Relaxed structures from a DFT study of O on C's site at the Si core of the basal 90° Shockley partial in SiC (P63mc)

They can include metastable forms and reference structures, such as a clean host or a free molecule. Learned potentials proposed many of the starting structures, and made any amorphous part.

The defect in the dipole's cell (C447OSi448), relaxed in r2SCAN:
896
Lattice="19.5527 -20.1928 -1.5565 17.7566 20.1928 1.5522 0 0 12.3107" pbc="T T T"
C 8.887 -5.503 -0.066
C 17.577 -17.961 -0.028
Si 19.369 -17.341 -0.019
C 19.455 -15.448 -0.018
Si 15.946 -14.782 -0.024
Si 21.243 -14.825 -0.016
C 15.974 -12.894 -0.019
C 21.283 -12.923 -0.015
Si 14.208 -12.267 -0.02
Si 19.512 -12.287 -0.015
Si 24.852 -12.314 -0.018
C 14.204 -10.395 -0.017
C 19.519 -10.396 -0.012
C 24.863 -10.403 -0.01
Si 12.428 -9.786 -0.019
Si 17.741 -9.763 -0.013
Si 23.081 -9.759 -0.008
Si 28.431 -9.763 -0.009
C 12.41 -7.912 -0.022
C 17.718 -7.871 -0.01
C 23.072 -7.848 -0.002
C 28.437 -7.833 0.002
Si 8.881 -7.352 -0.039
Si 14.169 -7.279 -0.014
Si 19.486 -7.241 -0.006
Si 24.854 -7.204 0.003
Si 30.228 -7.202 -0.008
C 14.128 -5.403 -0.008
C 19.433 -5.352 -0.001
C 24.825 -5.289 0.014
C 30.248 -5.279 -0.01
Si 10.642 -4.886 -0.021
Si 5.405 -4.813 -0.024
Si 15.872 -4.747 -0.003
Si 21.197 -4.71 0.003
Si 32.071 -4.682 -0.009
C 10.651 -3.055 -0.009
C 5.487 -2.926 -0.022
C 15.773 -2.856 0.006
C 21.085 -2.815 0.005
C 32.146 -2.777 -0.019
Si 13.988 -2.253 0.006
Si 3.786 -2.239 0.006
Si 19.267 -2.2 0.005
Si 24.651 -2.115 0.043
Si 30.359 -2.085 -0.036
C 13.787 -0.365 0.03
C 19.066 -0.314 0.009
C 36.006 -0.301 -0.016
C 24.322 -0.248 -0.008
Si 26.61 -4.62 0.056
C 26.56 -2.663 0.143
C 4.052 -0.346 0.066
Si 5.93 0.242 0.119
Si 11.993 0.229 0.072
Si 27.483 0.597 0.303
Si 9.406 0.204 1.201
Si 29.831 0.527 1.308
C 8.069 -3.028 1.36
Si 25.238 0.51 1.434
C 8.969 2.095 1.412
C 20.229 -17.98 1.524
C 22.119 -15.468 1.525
C 16.805 -15.428 1.514
Si 23.919 -14.854 1.52
Si 18.584 -14.807 1.519
C 13.325 -12.88 1.517
C 18.623 -12.911 1.523
C 23.952 -12.943 1.522
Si 16.858 -12.277 1.521
Si 22.177 -12.299 1.524
C 11.549 -10.407 1.52
C 16.859 -10.394 1.524
C 22.187 -10.4 1.528
C 27.538 -10.413 1.528
Si 9.772 -9.806 1.518
Si 15.084 -9.772 1.523
Si 20.406 -9.764 1.528
Si 25.757 -9.762 1.53
C 9.763 -7.941 1.507
C 15.061 -7.89 1.524
C 20.386 -7.865 1.533
C 25.755 -7.842 1.54
Si 11.527 -7.322 1.522
Si 16.822 -7.255 1.529
Si 22.161 -7.233 1.537
Si 27.541 -7.197 1.547
C 6.254 -5.457 1.512
C 11.507 -5.462 1.528
C 16.77 -5.37 1.535
C 22.111 -5.338 1.543
Si 8.026 -4.877 1.454
Si 13.239 -4.785 1.53
Si 18.524 -4.726 1.538
Si 29.36 -4.645 1.538
C 2.884 -2.871 1.537
C 13.166 -2.894 1.544
C 18.412 -2.834 1.543
C 29.391 -2.723 1.528
Si 6.37 -2.359 1.523
Si 11.395 -2.31 1.526
Si 16.611 -2.216 1.547
Si 21.94 -2.182 1.549
Si 33.099 -2.163 1.519
C 1.341 -0.317 1.543
C 21.719 -0.298 1.541
C 33.348 -0.273 1.483
Si 19.912 0.326 1.548
Si 35.153 0.341 1.513
C 3.352 2.193 1.546
C 19.738 2.218 1.547
C 24.952 2.355 1.546
C 30.101 2.371 1.494
Si 5.182 2.795 1.541
Si 10.755 2.757 1.516
Si 16.159 2.821 1.549
Si 21.484 2.861 1.544
Si 31.872 2.927 1.507
C 5.249 4.695 1.534
C 10.69 4.66 1.532
C 16.071 4.712 1.544
C 21.404 4.746 1.545
C 31.931 4.805 1.522
Si 7.057 5.306 1.509
Si 12.471 5.316 1.541
Si 17.842 5.354 1.544
Si 23.155 5.398 1.547
Si 28.432 5.467 1.532
C 7.077 7.227 1.529
C 12.444 7.227 1.542
C 17.799 7.25 1.543
C 23.122 7.278 1.542
C 28.428 7.329 1.533
Si 10.655 7.854 1.54
Si 16.014 7.871 1.544
Si 21.344 7.885 1.542
Si 26.653 7.917 1.54
C 10.656 9.772 1.546
C 16.005 9.766 1.544
C 21.329 9.763 1.54
C 26.643 9.778 1.533
Si 14.227 10.405 1.546
Si 19.557 10.395 1.542
Si 24.867 10.383 1.536
C 19.569 12.287 1.543
C 24.864 12.251 1.531
Si 16.036 12.932 1.547
Si 21.345 12.898 1.539
C 16.089 14.826 1.548
C 21.386 14.78 1.54
Si 17.886 15.451 1.547
Si 16.248 17.997 1.546
C 27.538 -5.277 1.572
Si 23.883 -4.689 1.551
C 23.771 -2.792 1.558
C 11.156 -0.42 1.593
C 16.397 -0.331 1.564
Si 3.149 0.302 1.562
Si 14.574 0.285 1.586
C 14.387 2.178 1.552
Si 26.688 2.973 1.577
C 26.679 4.837 1.566
C 14.247 12.313 1.55
C 17.998 17.347 1.551
Si 27.557 -2.206 1.758
C 6.744 -0.523 1.755
O 27.837 -0.718 2.49
C 8.276 -0.527 2.469
Si 8.806 -2.357 2.903
C 30.678 -0.197 2.898
C 17.566 -17.962 3.047
Si 8.88 -7.339 3.041
C 8.876 -5.479 3.017
Si 10.615 -4.83 3.048
Si 30.353 -2.078 3.047
C 24.458 -0.256 3.018
Si 32.489 0.38 2.993
C 32.696 2.268 3.046
Si 7.943 2.718 2.97
C 7.955 4.64 3.026
Si 19.361 -17.341 3.057
C 19.451 -15.449 3.059
Si 15.949 -14.779 3.055
Si 21.24 -14.825 3.061
C 15.976 -12.894 3.059
C 21.281 -12.923 3.063
Si 14.208 -12.275 3.059
Si 19.51 -12.289 3.063
Si 24.854 -12.317 3.06
C 14.206 -10.402 3.061
C 19.518 -10.397 3.066
C 24.863 -10.406 3.068
Si 12.431 -9.792 3.058
Si 17.74 -9.765 3.065
Si 23.078 -9.767 3.07
Si 28.431 -9.765 3.071
C 12.417 -7.923 3.056
C 17.716 -7.873 3.068
C 23.063 -7.862 3.076
C 28.437 -7.837 3.085
Si 14.171 -7.281 3.061
Si 19.485 -7.243 3.072
Si 24.841 -7.225 3.081
Si 30.226 -7.202 3.08
C 14.131 -5.404 3.065
C 19.43 -5.354 3.078
C 24.801 -5.331 3.09
C 30.246 -5.278 3.086
Si 5.406 -4.819 3.062
Si 15.872 -4.745 3.074
Si 21.194 -4.712 3.082
Si 26.582 -4.691 3.126
Si 32.067 -4.68 3.073
C 5.493 -2.941 3.07
C 10.573 -2.935 3.056
C 15.77 -2.852 3.083
C 21.078 -2.82 3.086
C 32.141 -2.775 3.068
Si 3.781 -2.248 3.076
Si 13.979 -2.246 3.088
Si 19.264 -2.201 3.084
Si 24.664 -2.152 3.083
C 3.971 -0.351 3.104
C 13.702 -0.364 3.143
C 19.057 -0.316 3.079
C 35.993 -0.299 3.061
Si 5.765 0.239 3.143
Si 0.498 0.322 3.084
Si 17.255 0.311 3.09
Si 22.586 0.351 3.056
C 6.069 2.13 3.064
C 11.665 2.12 3.087
C 17.077 2.204 3.085
C 22.373 2.238 3.082
C 27.548 2.271 3.116
Si 2.486 2.829 3.087
Si 13.457 2.783 3.092
Si 18.834 2.841 3.082
Si 24.095 2.91 3.093
Si 34.478 2.874 3.058
Si 29.283 2.982 3.058
C 13.38 4.681 3.082
C 18.746 4.729 3.082
C 24.042 4.786 3.092
C 29.298 4.84 3.065
Si 9.76 5.278 3.066
Si 15.16 5.335 3.084
Si 20.506 5.371 3.081
Si 25.791 5.435 3.094
Si 31.07 5.437 3.065
C 9.758 7.207 3.077
C 15.123 7.239 3.083
C 20.465 7.26 3.08
C 25.773 7.304 3.082
Si 7.977 7.86 3.072
Si 13.333 7.861 3.083
Si 18.685 7.877 3.081
Si 23.997 7.9 3.08
Si 29.311 7.922 3.073
C 13.33 9.769 3.085
C 18.671 9.765 3.081
C 23.984 9.767 3.075
Si 11.551 10.421 3.085
Si 16.897 10.4 3.083
Si 22.211 10.388 3.078
C 11.563 12.347 3.091
C 16.916 12.299 3.084
C 22.215 12.269 3.077
Si 18.697 12.918 3.082
Si 23.988 12.868 3.07
Si 13.36 12.957 3.088
C 18.749 14.808 3.084
C 13.4 14.861 3.089
Si 20.535 15.427 3.081
Si 15.212 15.472 3.086
C 15.313 17.372 3.083
Si 18.906 17.98 3.089
C 26.494 -2.814 3.174
Si 11.823 0.22 3.188
Si 27.858 0.473 3.644
Si 8.339 0.213 4.292
C 8.055 -3.006 4.494
Si 29.969 0.542 4.476
C 8.797 2.081 4.502
C 20.227 -17.979 4.595
Si 22.035 -17.361 4.603
C 22.118 -15.466 4.599
C 16.804 -15.432 4.594
Si 23.919 -14.852 4.595
Si 18.583 -14.809 4.599
C 13.323 -12.887 4.597
C 18.622 -12.913 4.602
C 23.952 -12.942 4.598
Si 16.856 -12.279 4.6
Si 22.177 -12.3 4.603
C 11.549 -10.408 4.595
C 16.859 -10.395 4.603
C 22.187 -10.401 4.608
C 27.537 -10.415 4.606
Si 9.773 -9.807 4.591
Si 15.083 -9.771 4.599
Si 20.406 -9.764 4.606
Si 25.757 -9.763 4.61
C 9.764 -7.944 4.579
C 15.06 -7.888 4.602
C 20.386 -7.864 4.611
C 25.754 -7.844 4.619
Si 11.526 -7.32 4.585
Si 16.821 -7.254 4.607
Si 22.162 -7.231 4.615
Si 27.54 -7.198 4.632
C 6.254 -5.463 4.594
C 11.505 -5.456 4.58
C 16.769 -5.369 4.612
C 22.114 -5.334 4.622
Si 8.018 -4.867 4.553
Si 13.246 -4.796 4.604
Si 18.523 -4.726 4.617
Si 23.889 -4.684 4.628
Si 29.325 -4.608 4.619
C 2.886 -2.865 4.616
C 13.181 -2.916 4.615
C 18.411 -2.833 4.623
C 23.791 -2.779 4.633
C 29.312 -2.634 4.612
Si 11.414 -2.363 4.626
Si 6.374 -2.3 4.606
Si 16.612 -2.216 4.623
Si 21.944 -2.178 4.623
Si 33.101 -2.166 4.593
C 1.355 -0.317 4.63
C 16.411 -0.33 4.629
C 21.708 -0.296 4.59
C 33.311 -0.271 4.558
Si 14.6 0.288 4.643
Si 19.904 0.326 4.608
Si 35.133 0.342 4.589
Si 25.109 0.369 4.641
C 3.366 2.187 4.628
C 14.402 2.181 4.625
C 19.729 2.218 4.619
C 24.963 2.27 4.636
C 30.14 2.39 4.597
Si 10.685 2.684 4.599
Si 5.202 2.78 4.624
Si 16.167 2.824 4.624
Si 21.474 2.859 4.618
Si 31.889 2.942 4.596
C 10.657 4.619 4.612
C 5.256 4.685 4.614
C 16.076 4.714 4.621
C 21.4 4.746 4.619
C 26.674 4.806 4.628
C 31.94 4.812 4.604
Si 7.064 5.292 4.588
Si 12.454 5.295 4.618
Si 17.845 5.355 4.621
Si 23.147 5.408 4.618
Si 28.43 5.441 4.614
C 7.08 7.219 4.607
C 12.436 7.216 4.62
C 17.801 7.251 4.62
C 23.117 7.284 4.617
C 28.427 7.312 4.612
Si 10.653 7.853 4.617
Si 16.015 7.871 4.621
Si 21.342 7.887 4.618
Si 26.653 7.912 4.616
C 10.656 9.772 4.622
C 16.006 9.766 4.621
C 21.327 9.765 4.617
C 26.644 9.773 4.609
Si 14.228 10.407 4.622
Si 19.557 10.396 4.62
Si 24.868 10.383 4.612
C 14.247 12.315 4.624
C 19.569 12.286 4.62
C 24.865 12.254 4.608
Si 16.036 12.934 4.623
Si 21.344 12.897 4.617
C 16.088 14.829 4.623
C 21.385 14.778 4.618
Si 17.885 15.453 4.623
C 17.994 17.351 4.626
Si 16.242 17.998 4.621
C 27.527 -5.276 4.657
Si 27.347 -2.101 4.721
C 6.593 -0.403 4.684
Si 3.176 0.297 4.66
Si 26.679 2.937 4.656
C 11.026 -0.533 4.837
C 26.843 -0.27 4.934
C 9.483 -0.554 5.512
Si 8.972 -2.386 5.969
C 17.58 -17.963 6.125
Si 19.371 -17.341 6.135
C 19.456 -15.449 6.137
Si 15.941 -14.791 6.133
Si 21.244 -14.825 6.14
C 15.971 -12.901 6.137
C 21.283 -12.923 6.142
Si 14.207 -12.27 6.134
Si 19.512 -12.288 6.14
Si 24.852 -12.315 6.138
C 14.204 -10.397 6.136
C 19.519 -10.396 6.144
C 24.862 -10.404 6.147
Si 12.429 -9.786 6.134
Si 17.741 -9.764 6.142
Si 23.08 -9.761 6.147
Si 28.432 -9.768 6.148
C 12.41 -7.912 6.132
C 17.717 -7.871 6.145
Si 8.881 -7.352 6.116
Si 14.169 -7.279 6.141
Si 30.229 -7.208 6.146
C 8.887 -5.503 6.089
C 14.128 -5.402 6.147
C 30.253 -5.291 6.141
Si 10.642 -4.885 6.135
Si 5.405 -4.813 6.131
Si 32.073 -4.688 6.144
C 10.651 -3.055 6.146
C 5.487 -2.926 6.133
C 32.154 -2.783 6.133
Si 30.365 -2.112 6.122
C 24.224 -0.268 6.143
C 35.994 -0.301 6.124
C 30.655 -0.221 6.059
Si 32.495 0.373 6.105
C 11.692 2.122 6.143
C 32.697 2.26 6.134
Si 7.954 2.721 6.089
Si 34.479 2.87 6.142
C 7.959 4.643 6.126
Si 9.76 5.281 6.146
Si 31.064 5.427 6.146
Si 7.978 7.859 6.149
Si 29.31 7.922 6.148
Si 23.989 12.865 6.149
C 23.07 -7.851 6.154
C 28.44 -7.843 6.162
Si 19.486 -7.241 6.15
Si 24.851 -7.208 6.158
C 19.431 -5.351 6.156
C 24.819 -5.298 6.172
Si 15.873 -4.746 6.152
Si 21.195 -4.709 6.16
Si 26.609 -4.638 6.216
C 15.774 -2.855 6.162
C 21.081 -2.813 6.164
Si 13.989 -2.252 6.161
Si 3.786 -2.239 6.161
Si 19.265 -2.198 6.162
Si 24.634 -2.126 6.2
C 13.789 -0.365 6.186
C 4.052 -0.347 6.22
C 19.064 -0.312 6.162
Si 11.994 0.229 6.228
Si 0.49 0.323 6.152
Si 17.248 0.311 6.171
Si 22.488 0.346 6.15
C 6.099 2.139 6.18
C 17.074 2.204 6.166
C 22.349 2.242 6.157
C 27.515 2.338 6.22
Si 13.469 2.795 6.155
Si 18.833 2.839 6.162
Si 24.069 2.931 6.155
Si 29.267 2.945 6.158
C 13.385 4.688 6.157
C 18.746 4.727 6.16
C 24.032 4.799 6.152
C 29.294 4.819 6.153
Si 15.163 5.338 6.159
Si 20.506 5.37 6.159
Si 25.789 5.431 6.163
C 9.759 7.209 6.154
C 15.125 7.24 6.159
C 20.465 7.259 6.158
C 25.773 7.302 6.153
Si 13.335 7.86 6.158
Si 18.685 7.877 6.159
Si 23.996 7.898 6.155
C 13.332 9.767 6.16
C 18.671 9.765 6.159
C 23.984 9.766 6.152
Si 11.553 10.415 6.162
Si 16.897 10.4 6.16
Si 22.211 10.388 6.155
C 11.568 12.335 6.166
C 16.915 12.299 6.161
C 22.215 12.268 6.155
Si 18.696 12.919 6.159
Si 13.362 12.954 6.163
C 18.748 14.81 6.16
C 13.405 14.856 6.163
Si 20.535 15.43 6.159
Si 15.213 15.472 6.162
C 15.315 17.373 6.159
Si 18.907 17.98 6.168
C 26.55 -2.714 6.297
Si 5.93 0.242 6.274
Si 27.149 0.53 6.594
Si 9.406 0.204 7.356
C 8.069 -3.028 7.515
Si 8.026 -4.877 7.609
C 33.366 -0.278 7.632
Si 25.068 0.537 7.601
C 8.969 2.095 7.567
C 20.233 -17.98 7.677
C 22.12 -15.467 7.68
C 16.81 -15.428 7.67
Si 23.92 -14.853 7.675
Si 18.587 -14.806 7.674
C 13.327 -12.874 7.673
C 18.624 -12.911 7.678
C 23.953 -12.942 7.678
Si 16.858 -12.277 7.675
Si 22.178 -12.298 7.681
C 11.549 -10.402 7.673
C 16.859 -10.394 7.678
C 22.189 -10.397 7.685
C 27.538 -10.413 7.685
Si 9.771 -9.805 7.672
Si 15.084 -9.771 7.676
Si 20.406 -9.763 7.684
Si 25.758 -9.759 7.687
C 9.762 -7.94 7.662
C 15.061 -7.889 7.678
C 20.388 -7.863 7.689
C 25.758 -7.837 7.696
Si 11.527 -7.322 7.677
Si 16.822 -7.254 7.684
Si 22.163 -7.228 7.692
Si 27.546 -7.195 7.705
C 6.253 -5.456 7.667
C 11.507 -5.461 7.683
C 16.77 -5.369 7.691
C 22.114 -5.333 7.7
C 27.553 -5.277 7.726
Si 13.24 -4.785 7.685
Si 18.524 -4.725 7.695
Si 23.887 -4.68 7.709
Si 29.38 -4.659 7.696
C 2.883 -2.871 7.691
C 13.167 -2.894 7.699
C 18.412 -2.831 7.701
C 23.77 -2.786 7.722
C 29.451 -2.763 7.693
Si 6.37 -2.358 7.678
Si 11.395 -2.31 7.681
Si 16.611 -2.215 7.704
Si 21.936 -2.176 7.709
Si 33.112 -2.171 7.673
C 11.156 -0.42 7.748
C 1.339 -0.317 7.692
C 16.399 -0.329 7.721
C 21.695 -0.294 7.709
Si 3.148 0.302 7.714
Si 14.576 0.286 7.742
Si 19.899 0.327 7.709
Si 35.162 0.338 7.662
Si 29.934 0.395 7.655
C 3.352 2.193 7.699
C 14.387 2.179 7.708
C 19.73 2.219 7.703
C 30.088 2.29 7.691
C 24.908 2.393 7.71
Si 5.181 2.795 7.696
Si 10.755 2.757 7.671
Si 16.16 2.821 7.705
Si 21.474 2.863 7.701
Si 31.862 2.898 7.68
Si 26.662 2.995 7.745
C 5.249 4.695 7.689
C 10.69 4.659 7.687
C 16.072 4.712 7.7
C 21.401 4.748 7.7
C 26.667 4.85 7.714
C 31.923 4.784 7.684
Si 7.057 5.305 7.664
Si 12.472 5.316 7.696
Si 17.843 5.354 7.7
Si 23.15 5.403 7.701
Si 28.428 5.463 7.686
C 7.077 7.227 7.685
C 12.445 7.226 7.698
C 17.8 7.25 7.698
C 23.12 7.282 7.696
C 28.427 7.327 7.686
Si 10.655 7.852 7.695
Si 16.014 7.87 7.699
Si 21.343 7.886 7.696
Si 26.651 7.918 7.69
C 10.658 9.77 7.701
C 16.006 9.766 7.699
C 21.328 9.764 7.695
C 26.643 9.778 7.685
Si 14.227 10.404 7.7
Si 19.557 10.396 7.697
Si 24.866 10.383 7.69
C 14.246 12.313 7.702
C 19.569 12.287 7.697
C 24.864 12.251 7.686
Si 16.035 12.932 7.7
Si 21.344 12.898 7.694
C 16.088 14.827 7.7
C 21.385 14.78 7.694
Si 17.885 15.451 7.7
C 17.995 17.348 7.703
Si 16.244 17.997 7.696
Si 27.658 -2.102 7.791
C 6.743 -0.523 7.91
C 28.175 -0.25 7.901
C 8.276 -0.527 8.624
Si 8.806 -2.357 9.059
C 30.834 -0.245 9.136
Si 7.942 2.718 9.126
C 17.581 -17.961 9.205
Si 19.37 -17.339 9.213
C 19.455 -15.446 9.214
Si 15.956 -14.773 9.209
Si 21.242 -14.823 9.217
C 15.98 -12.889 9.214
C 21.282 -12.921 9.219
Si 14.212 -12.266 9.212
Si 19.511 -12.287 9.218
Si 24.854 -12.315 9.216
C 14.207 -10.395 9.215
C 19.519 -10.395 9.222
C 24.865 -10.403 9.224
Si 12.431 -9.789 9.213
Si 17.741 -9.764 9.219
Si 23.082 -9.759 9.225
Si 28.431 -9.763 9.227
C 12.416 -7.922 9.211
C 17.717 -7.872 9.223
C 23.073 -7.848 9.231
C 28.439 -7.833 9.243
Si 8.88 -7.338 9.197
Si 14.171 -7.28 9.216
Si 19.486 -7.241 9.227
Si 24.855 -7.202 9.235
Si 30.231 -7.205 9.239
C 8.876 -5.478 9.172
C 14.131 -5.403 9.22
C 19.432 -5.352 9.234
C 24.828 -5.292 9.243
C 30.258 -5.288 9.248
Si 5.405 -4.818 9.217
Si 10.615 -4.83 9.203
Si 15.872 -4.744 9.229
Si 21.197 -4.709 9.239
Si 32.083 -4.694 9.231
C 5.492 -2.94 9.225
C 10.573 -2.935 9.211
C 15.77 -2.851 9.239
C 21.08 -2.816 9.246
C 32.179 -2.799 9.229
Si 3.78 -2.248 9.231
Si 13.979 -2.246 9.243
Si 19.265 -2.199 9.243
Si 24.684 -2.12 9.229
Si 30.412 -2.106 9.22
C 19.058 -0.315 9.245
C 36.005 -0.301 9.213
C 24.416 -0.237 9.195
Si 0.504 0.321 9.237
Si 22.566 0.358 9.228
Si 32.575 0.365 9.184
C 6.068 2.13 9.219
C 11.665 2.12 9.242
C 17.077 2.205 9.243
C 22.36 2.245 9.244
C 32.718 2.261 9.21
Si 2.488 2.829 9.241
Si 13.457 2.783 9.247
Si 18.833 2.842 9.241
Si 34.491 2.875 9.216
Si 29.283 3.011 9.222
C 7.955 4.641 9.182
C 13.38 4.681 9.238
C 18.746 4.729 9.239
C 29.304 4.863 9.219
Si 9.76 5.278 9.222
Si 15.161 5.335 9.24
Si 20.506 5.372 9.239
Si 31.074 5.446 9.221
Si 25.782 5.457 9.245
C 9.759 7.207 9.233
C 15.123 7.239 9.238
C 20.466 7.261 9.236
C 25.769 7.32 9.233
Si 7.977 7.86 9.228
Si 13.334 7.861 9.239
Si 18.685 7.878 9.237
Si 23.993 7.906 9.235
Si 29.312 7.929 9.224
C 13.331 9.768 9.24
C 18.671 9.765 9.236
C 23.981 9.772 9.231
Si 11.552 10.419 9.241
Si 16.897 10.4 9.238
Si 22.209 10.391 9.233
C 11.565 12.343 9.247
C 16.915 12.299 9.238
C 22.214 12.271 9.232
Si 18.696 12.919 9.237
Si 23.987 12.869 9.225
Si 13.362 12.953 9.242
C 18.748 14.809 9.238
C 13.405 14.853 9.241
Si 20.534 15.427 9.236
Si 15.216 15.469 9.24
C 15.322 17.367 9.237
Si 18.905 17.98 9.242
Si 26.618 -4.621 9.254
C 26.572 -2.687 9.274
C 3.969 -0.35 9.258
C 13.703 -0.364 9.298
Si 5.763 0.239 9.297
Si 11.823 0.22 9.344
Si 17.255 0.312 9.251
C 27.535 2.385 9.283
Si 24.074 2.934 9.259
C 24.033 4.805 9.252
Si 27.901 0.574 9.58
Si 8.338 0.213 10.447
C 8.055 -3.006 10.649
Si 30 0.559 10.589
C 16.809 -15.427 10.749
Si 9.771 -9.805 10.748
C 9.763 -7.942 10.735
Si 11.526 -7.32 10.741
C 6.254 -5.462 10.749
C 11.505 -5.456 10.736
Si 8.018 -4.867 10.709
C 33.378 -0.278 10.735
C 8.796 2.081 10.657
C 30.154 2.414 10.747
Si 31.904 2.95 10.749
Si 7.064 5.292 10.744
C 20.23 -17.978 10.754
Si 22.037 -17.36 10.76
C 22.119 -15.465 10.755
Si 23.919 -14.852 10.75
Si 18.587 -14.806 10.754
C 13.329 -12.869 10.75
C 18.624 -12.91 10.756
C 23.952 -12.941 10.753
Si 16.859 -12.274 10.755
Si 22.178 -12.297 10.757
C 11.549 -10.403 10.752
C 16.859 -10.392 10.758
C 22.189 -10.396 10.762
C 27.537 -10.413 10.761
Si 15.084 -9.769 10.756
Si 20.407 -9.761 10.761
Si 25.758 -9.757 10.764
C 15.06 -7.886 10.757
C 20.39 -7.86 10.766
C 25.758 -7.833 10.774
Si 16.821 -7.254 10.762
Si 22.167 -7.225 10.77
Si 27.54 -7.179 10.782
C 16.769 -5.369 10.768
C 22.123 -5.327 10.776
C 27.529 -5.24 10.803
Si 13.246 -4.796 10.759
Si 18.523 -4.726 10.772
Si 23.9 -4.669 10.781
Si 29.334 -4.599 10.772
C 2.886 -2.865 10.772
C 13.18 -2.916 10.77
C 18.41 -2.834 10.779
C 23.813 -2.766 10.784
C 29.334 -2.622 10.762
Si 11.414 -2.363 10.782
Si 6.373 -2.299 10.761
Si 16.612 -2.216 10.779
Si 21.956 -2.175 10.779
Si 33.123 -2.169 10.758
C 6.591 -0.403 10.839
C 1.356 -0.317 10.788
C 16.41 -0.33 10.786
C 21.724 -0.294 10.767
Si 3.177 0.297 10.816
Si 14.6 0.288 10.8
Si 19.911 0.327 10.776
Si 35.167 0.34 10.754
Si 25.168 0.398 10.777
C 3.367 2.187 10.784
C 14.402 2.181 10.781
C 19.731 2.219 10.781
C 24.973 2.292 10.782
Si 10.685 2.684 10.755
Si 5.202 2.78 10.78
Si 16.167 2.825 10.781
Si 21.475 2.862 10.781
Si 26.673 3.002 10.8
C 10.656 4.619 10.767
C 5.256 4.685 10.769
C 16.076 4.714 10.778
C 21.401 4.748 10.779
C 31.948 4.822 10.757
C 26.664 4.858 10.779
Si 12.454 5.296 10.773
Si 17.845 5.356 10.777
Si 23.148 5.414 10.782
Si 28.426 5.474 10.761
C 7.08 7.219 10.762
C 12.436 7.216 10.775
C 17.801 7.251 10.776
C 23.118 7.289 10.776
C 28.426 7.335 10.762
Si 10.653 7.854 10.773
Si 16.015 7.871 10.776
Si 21.342 7.889 10.776
Si 26.65 7.92 10.771
C 10.657 9.773 10.779
C 16.006 9.766 10.777
C 21.326 9.766 10.773
C 26.641 9.779 10.765
Si 14.228 10.406 10.778
Si 19.556 10.396 10.775
Si 24.866 10.387 10.768
C 14.247 12.314 10.781
C 19.568 12.287 10.775
C 24.864 12.256 10.763
Si 16.037 12.932 10.778
Si 21.343 12.898 10.773
C 16.09 14.827 10.779
C 21.384 14.779 10.773
Si 17.887 15.452 10.778
C 17.999 17.349 10.782
Si 16.248 17.996 10.777
Si 27.394 -2.049 10.864
C 26.943 -0.212 10.938
C 11.026 -0.533 10.992
C 9.482 -0.554 11.667
Si 8.972 -2.386 12.124
C 30.704 -0.207 12.167
Si 32.518 0.377 12.249
Si 7.953 2.721 12.245
Si 0.496 0.323 12.315
Si 17.249 0.311 12.328
Si 22.545 0.352 12.313
C 6.099 2.139 12.336
C 11.692 2.122 12.298
C 17.075 2.204 12.323
C 22.368 2.244 12.316
C 32.711 2.266 12.284
C 27.531 2.441 12.328
Si 13.469 2.795 12.311
Si 18.834 2.839 12.32
Si 24.091 2.922 12.313
Si 34.488 2.875 12.295
Si 29.281 3.025 12.28
C 7.959 4.644 12.281
C 13.385 4.688 12.313
C 18.746 4.728 12.317
C 24.04 4.795 12.314
C 29.304 4.874 12.294
Si 9.76 5.282 12.301
Si 15.163 5.339 12.314
Si 20.506 5.37 12.317
Si 25.792 5.441 12.327
Si 31.075 5.452 12.295
C 9.759 7.21 12.31
C 15.125 7.241 12.314
C 20.465 7.26 12.315
C 25.774 7.31 12.316
Si 7.977 7.86 12.305
Si 13.335 7.86 12.313
Si 18.685 7.877 12.315
Si 23.997 7.902 12.314
Si 29.312 7.929 12.304
C 13.332 9.767 12.316
C 18.671 9.765 12.314
C 23.983 9.769 12.308
Si 11.553 10.416 12.319
Si 16.897 10.4 12.316
Si 22.21 10.389 12.311
C 11.57 12.335 12.326
C 16.915 12.299 12.317
C 22.214 12.269 12.31
Si 18.696 12.919 12.315
Si 23.988 12.866 12.305
Si 13.365 12.952 12.323
C 18.748 14.81 12.317
C 13.41 14.852 12.325
Si 20.535 15.43 12.315
Si 15.219 15.468 12.32
C 15.329 17.366 12.32
Si 18.908 17.98 12.325
